Relaxed surfaces of SbLaTe (P4/nmm)

Miller indices refer to the conventional cell with roughly a = 4.4 Å, c = 9.6 Å. A slab's termination, or an adsorbate's site, needn't be the most stable one. Unless it was free, the lattice is the bulk crystal's, which may come from another functional.

A (001) slab (2 La, 2 Sb and 2 Te atoms), relaxed in RPBE:
6
Lattice="4.4616 0 0 0 4.4616 0 0 0 22.9085" pbc="T T F"
Te 3.346 3.346 7.745
La 1.115 1.115 8.758
Sb 3.346 1.115 11.454
Sb 1.115 3.346 11.454
La 3.346 3.346 14.15
Te 1.115 1.115 15.163

A (001) slab with O added as an adsorbate (4 La, 1 O, 4 Sb and 4 Te atoms), relaxed in RPBE with the first 8 atoms held:
13
Lattice="4.4616 4.4616 0 -4.4616 4.4616 0 0 0 22.9085" pbc="T T F"
Te -1.115 3.346 6.495
Te 3.346 3.346 6.495
La 1.115 1.115 7.508
La 1.115 5.577 7.508
Sb -1.115 1.115 10.204
Sb -3.346 3.346 10.204
Sb 1.115 3.346 10.204
Sb -1.115 5.577 10.204
La -1.119 3.085 12.995
La 3.342 3.607 12.995
O 3.324 5.577 13.85
Te -2.546 5.577 14.655
Te 0.286 5.577 14.666

A (001) slab (4 La, 4 Sb and 4 Te atoms), relaxed in RPBE with the first 8 atoms held:
12
Lattice="4.4616 4.4616 0 -4.4616 4.4616 0 0 0 22.9085" pbc="T T F"
Te -1.115 3.346 6.495
Te 3.346 3.346 6.495
La 1.115 1.115 7.508
La 1.115 5.577 7.508
Sb -1.115 1.115 10.204
Sb -3.346 3.346 10.204
Sb 1.115 3.346 10.204
Sb -1.115 5.577 10.204
La -1.111 3.346 12.906
La -1.111 7.808 12.906
Te -3.339 5.577 13.926
Te 1.121 5.577 13.924
